Relaxed surfaces of FeCo (Pm-3m)

Miller indices refer to the conventional cell with roughly a = 2.8 Å. A slab's termination, or an adsorbate's site, needn't be the most stable one. Unless it was free, the lattice is the bulk crystal's, which may come from another functional.

A (110) slab (5 Co and 5 Fe atoms, net moment 22.9 μB), relaxed in RPBE:
10
Lattice="2.8739 0 0 0 4.0644 0 0 0 22.2688" pbc="T T F"
Fe 0 0 7.052
Co 1.437 2.032 7.185
Co 1.437 0 9.102
Fe 0 2.032 9.094
Fe 0 0 11.134
Co 1.437 2.032 11.134
Co 1.437 0 13.167
Fe 0 2.032 13.175
Co 1.437 2.032 15.084
Fe 0 0 15.217

A (110) slab with H added as an adsorbate (20 Co, 20 Fe and 1 H atoms, net moment 91.4 μB), relaxed in RPBE with the first 24 atoms held:
41
Lattice="5.7479 4.0644 0 -5.7479 4.0644 0 0 0 22.2688" pbc="T T F"
Fe 0 0 5.802
Fe -2.874 4.064 5.802
Fe 0 4.064 5.802
Fe 2.874 4.064 5.802
Co -1.437 2.032 5.935
Co 1.437 2.032 5.935
Co -1.437 6.097 5.935
Co 1.437 6.097 5.935
Fe -2.874 2.032 7.844
Fe 0 2.032 7.844
Fe 2.874 2.032 7.844
Fe 0 6.097 7.844
Co -4.311 4.064 7.852
Co -1.437 4.064 7.852
Co 1.437 4.064 7.852
Co 4.311 4.064 7.852
Fe 0 0 9.884
Co -1.437 2.032 9.884
Co 1.437 2.032 9.884
Fe -2.874 4.064 9.884
Fe 0 4.064 9.884
Fe 2.874 4.064 9.884
Co -1.437 6.097 9.884
Co 1.437 6.097 9.884
Fe -2.876 2.033 11.925
Fe -0.003 2.036 11.922
Fe 2.877 2.036 11.922
Co -4.311 4.066 11.91
Co -1.445 4.063 11.925
Co 1.437 4.055 11.926
Co 4.319 4.063 11.925
Fe 0.002 6.097 11.924
Co -1.45 2.039 13.828
Co -1.423 6.104 13.828
Co 1.437 6.081 13.832
Co 1.437 2.032 13.857
Fe -0.004 0.002 13.986
Fe -2.869 4.067 13.986
Fe -0.004 4.06 13.967
Fe 2.878 4.061 13.967
H -4.311 4.759 14.94

A (110) slab with H added as an adsorbate (20 Co, 20 Fe and 1 H atoms, net moment 91.4 μB), relaxed in RPBE with the first 24 atoms held:
41
Lattice="5.7479 4.0644 0 -5.7479 4.0644 0 0 0 22.2688" pbc="T T F"
Fe 0 0 5.802
Fe -2.874 4.064 5.802
Fe 0 4.064 5.802
Fe 2.874 4.064 5.802
Co -1.437 2.032 5.935
Co 1.437 2.032 5.935
Co -1.437 6.097 5.935
Co 1.437 6.097 5.935
Fe -2.874 2.032 7.844
Fe 0 2.032 7.844
Fe 2.874 2.032 7.844
Fe 0 6.097 7.844
Co -4.311 4.064 7.852
Co -1.437 4.064 7.852
Co 1.437 4.064 7.852
Co 4.311 4.064 7.852
Fe 0 0 9.884
Co -1.437 2.032 9.884
Co 1.437 2.032 9.884
Fe -2.874 4.064 9.884
Fe 0 4.064 9.884
Fe 2.874 4.064 9.884
Co -1.437 6.097 9.884
Co 1.437 6.097 9.884
Fe -2.874 2.036 11.931
Fe 0.003 2.034 11.929
Fe 2.874 2.034 11.9
Co -4.312 4.065 11.919
Co -1.436 4.065 11.919
Co 1.436 4.063 11.921
Co 4.312 4.063 11.921
Fe -0.003 6.099 11.929
Co -1.431 2.036 13.833
Co 1.458 2.031 13.848
Co -1.458 6.096 13.848
Co 1.431 6.101 13.833
Fe -2.874 4.055 13.987
Fe 0.01 4.058 13.964
Fe 2.874 4.087 13.98
Fe 5.738 4.058 13.964
H -2.874 5.715 14.833

A (110) slab with H added as an adsorbate (20 Co, 20 Fe and 1 H atoms, net moment 91.4 μB), relaxed in RPBE with the first 24 atoms held:
41
Lattice="5.7479 4.0644 0 -5.7479 4.0644 0 0 0 22.2688" pbc="T T F"
Fe 0 0 5.802
Fe -2.874 4.064 5.802
Fe 0 4.064 5.802
Fe 2.874 4.064 5.802
Co -1.437 2.032 5.935
Co 1.437 2.032 5.935
Co -1.437 6.097 5.935
Co 1.437 6.097 5.935
Fe -2.874 2.032 7.844
Fe 0 2.032 7.844
Fe 2.874 2.032 7.844
Fe 0 6.097 7.844
Co -4.311 4.064 7.852
Co -1.437 4.064 7.852
Co 1.437 4.064 7.852
Co 4.311 4.064 7.852
Fe 0 0 9.884
Co -1.437 2.032 9.884
Co 1.437 2.032 9.884
Fe -2.874 4.064 9.884
Fe 0 4.064 9.884
Fe 2.874 4.064 9.884
Co -1.437 6.097 9.884
Co 1.437 6.097 9.884
Fe -2.874 2.032 11.934
Fe -0.003 2.032 11.925
Fe 2.874 2.032 11.896
Co -4.31 4.067 11.923
Co -1.437 4.067 11.923
Co 1.437 4.062 11.923
Co 4.31 4.062 11.923
Fe 0.003 6.097 11.925
Co -1.435 2.032 13.834
Co 1.444 2.032 13.84
Co -1.444 6.097 13.84
Co 1.435 6.097 13.834
Fe 0 0 13.968
Fe -2.874 4.069 13.997
Fe 0 4.064 13.968
Fe 2.874 4.06 13.997
H 2.874 2.032 14.826

A (110) slab with N added as an adsorbate (20 Co, 20 Fe and 1 N atoms, net moment 90.3 μB), relaxed in RPBE with the first 24 atoms held:
41
Lattice="5.7479 4.0644 0 -5.7479 4.0644 0 0 0 22.2688" pbc="T T F"
Fe 0 0 5.802
Fe -2.874 4.064 5.802
Fe 0 4.064 5.802
Fe 2.874 4.064 5.802
Co -1.437 2.032 5.935
Co 1.437 2.032 5.935
Co -1.437 6.097 5.935
Co 1.437 6.097 5.935
Fe -2.874 2.032 7.844
Fe 0 2.032 7.844
Fe 2.874 2.032 7.844
Fe 0 6.097 7.844
Co -4.311 4.064 7.852
Co -1.437 4.064 7.852
Co 1.437 4.064 7.852
Co 4.311 4.064 7.852
Fe 0 0 9.884
Co -1.437 2.032 9.884
Co 1.437 2.032 9.884
Fe -2.874 4.064 9.884
Fe 0 4.064 9.884
Fe 2.874 4.064 9.884
Co -1.437 6.097 9.884
Co 1.437 6.097 9.884
Fe -2.877 2.038 11.934
Fe -0.001 2.025 11.921
Co -4.311 4.069 11.894
Co -1.433 4.066 11.91
Co 1.437 4.063 11.921
Co 4.307 4.066 11.91
Fe -2.873 6.089 11.921
Fe 0.003 6.103 11.934
Co -1.411 2.019 13.821
Co 1.437 2.076 13.832
Co -1.462 6.084 13.821
Co 1.437 6.039 13.891
Fe -2.841 4.049 14.009
Fe 5.715 4.049 14.009
Fe -0.009 4.063 13.953
Fe 2.883 4.063 13.953
N -4.311 3.504 14.91

A (110) slab with N added as an adsorbate (20 Co, 20 Fe and 1 N atoms, net moment 90.7 μB), relaxed in RPBE with the first 24 atoms held:
41
Lattice="5.7479 4.0644 0 -5.7479 4.0644 0 0 0 22.2688" pbc="T T F"
Fe 0 0 5.802
Fe -2.874 4.064 5.802
Fe 0 4.064 5.802
Fe 2.874 4.064 5.802
Co -1.437 2.032 5.935
Co 1.437 2.032 5.935
Co -1.437 6.097 5.935
Co 1.437 6.097 5.935
Fe -2.874 2.032 7.844
Fe 0 2.032 7.844
Fe 2.874 2.032 7.844
Fe 0 6.097 7.844
Co -4.311 4.064 7.852
Co -1.437 4.064 7.852
Co 1.437 4.064 7.852
Co 4.311 4.064 7.852
Fe 0 0 9.884
Co -1.437 2.032 9.884
Co 1.437 2.032 9.884
Fe -2.874 4.064 9.884
Fe 0 4.064 9.884
Fe 2.874 4.064 9.884
Co -1.437 6.097 9.884
Co 1.437 6.097 9.884
Fe -2.882 2.045 11.931
Fe 0.008 2.019 11.931
Co -4.311 4.064 11.891
Co -1.405 4.064 11.9
Co 1.437 4.064 11.933
Co 4.279 4.064 11.9
Fe -2.882 6.084 11.931
Fe 0.008 6.109 11.931
Co -1.437 2.032 13.82
Co -1.437 6.097 13.82
Co 1.437 1.917 13.903
Co 1.437 6.211 13.903
Fe -2.623 4.064 13.997
Fe 0.034 4.064 13.953
Fe 2.84 4.064 13.953
Fe 5.497 4.064 13.997
N -4.311 4.064 14.632

A (110) slab with N added as an adsorbate (20 Co, 20 Fe and 1 N atoms, net moment 90.6 μB), relaxed in RPBE with the first 24 atoms held:
41
Lattice="5.7479 4.0644 0 -5.7479 4.0644 0 0 0 22.2688" pbc="T T F"
Fe 0 0 5.802
Fe -2.874 4.064 5.802
Fe 0 4.064 5.802
Fe 2.874 4.064 5.802
Co -1.437 2.032 5.935
Co 1.437 2.032 5.935
Co -1.437 6.097 5.935
Co 1.437 6.097 5.935
Fe -2.874 2.032 7.844
Fe 0 2.032 7.844
Fe 2.874 2.032 7.844
Fe 0 6.097 7.844
Co -4.311 4.064 7.852
Co -1.437 4.064 7.852
Co 1.437 4.064 7.852
Co 4.311 4.064 7.852
Fe 0 0 9.884
Co -1.437 2.032 9.884
Co 1.437 2.032 9.884
Fe -2.874 4.064 9.884
Fe 0 4.064 9.884
Fe 2.874 4.064 9.884
Co -1.437 6.097 9.884
Co 1.437 6.097 9.884
Fe 0 2.03 11.913
Co -1.432 4.044 11.932
Co 1.432 4.044 11.932
Co -4.316 4.079 11.932
Co 4.316 4.079 11.932
Fe -2.828 6.094 11.892
Fe 0 6.094 11.93
Fe 2.828 6.094 11.892
Co -1.388 6.091 13.841
Co 1.388 6.091 13.841
Co -1.64 2.027 13.867
Co 1.64 2.027 13.867
Fe -2.874 4.06 13.947
Fe 2.874 4.06 13.947
Fe 0 0.066 14.03
Fe 0 3.989 14.03
N 0 2.027 14.561

A (110) slab (20 Co and 20 Fe atoms, net moment 91.3 μB), relaxed in RPBE with the first 24 atoms held:
40
Lattice="5.7479 4.0644 0 -5.7479 4.0644 0 0 0 22.2688" pbc="T T F"
Fe 0 0 5.802
Fe -2.874 4.064 5.802
Fe 0 4.064 5.802
Fe 2.874 4.064 5.802
Co -1.437 2.032 5.935
Co 1.437 2.032 5.935
Co -1.437 6.097 5.935
Co 1.437 6.097 5.935
Fe -2.874 2.032 7.844
Fe 0 2.032 7.844
Fe 2.874 2.032 7.844
Fe 0 6.097 7.844
Co -4.311 4.064 7.852
Co -1.437 4.064 7.852
Co 1.437 4.064 7.852
Co 4.311 4.064 7.852
Fe 0 0 9.884
Co -1.437 2.032 9.884
Co 1.437 2.032 9.884
Fe -2.874 4.064 9.884
Fe 0 4.064 9.884
Fe 2.874 4.064 9.884
Co -1.437 6.097 9.884
Co 1.437 6.097 9.884
Fe -2.874 2.032 11.925
Fe 0 2.032 11.928
Fe 2.874 2.032 11.925
Co -4.312 4.064 11.916
Co -1.436 4.063 11.916
Co 1.436 4.063 11.916
Co 4.312 4.064 11.916
Fe 0 6.096 11.927
Co -1.438 2.031 13.831
Co 1.438 2.031 13.831
Co -1.437 6.096 13.83
Co 1.437 6.096 13.83
Fe 0 0.001 13.965
Fe -2.874 4.064 13.961
Fe 0 4.062 13.965
Fe 2.874 4.064 13.961
